Relaxed crystal structures

Y3In (P63/mmc), relaxed in r2SCAN:
{"group": "P6_3/mmc", "cell": {"a": 6.908, "c": 5.647}, "sites": [["Y", "6h", 0.8287, 0.6574, 0.25], ["In", "2c", "1/3", "2/3", 0.25]]}

Fe5Pd (Cmmm), relaxed in r2SCAN:
{"group": "Cmmm", "cell": {"a": 2.973, "b": 12.293, "c": 4.112}, "sites": [["Fe", "2a", 0, 0, 0], ["Fe", "4i", 0, 0.332, 0], ["Fe", "4j", 0, 0.1717, 0.5], ["Pd", "2c", 0.5, 0, 0.5]]}

Fe5Ni3 (Cmmm), relaxed in r2SCAN:
{"group": "Cmmm", "cell": {"a": 6.062, "b": 7.722, "c": 3.911}, "sites": [["Fe", "2a", 0, 0, 0], ["Fe", "4e", 0.25, 0.25, 0], ["Fe", "4j", 0, 0.2749, 0.5], ["Ni", "2b", 0.5, 0, 0], ["Ni", "4h", 0.2214, 0, 0.5]]}

Fe5Ni3 (P4/mmm), relaxed in r2SCAN:
{"group": "P4/mmm", "cell": {"a": 5.042, "c": 3.6}, "sites": [["Fe", "1a", 0, 0, 0], ["Fe", "4k", 0.2524, 0.2524, 0.5], ["Ni", "1c", 0.5, 0.5, 0], ["Ni", "2f", 0, 0.5, 0]]}

VGe2 (P6222), relaxed in r2SCAN:
{"group": "P6_222", "cell": {"a": 4.775, "c": 6.582}, "sites": [["V", "3c", 0.5, 0, 0], ["Ge", "6i", 0.1662, 0.3324, 0]]}
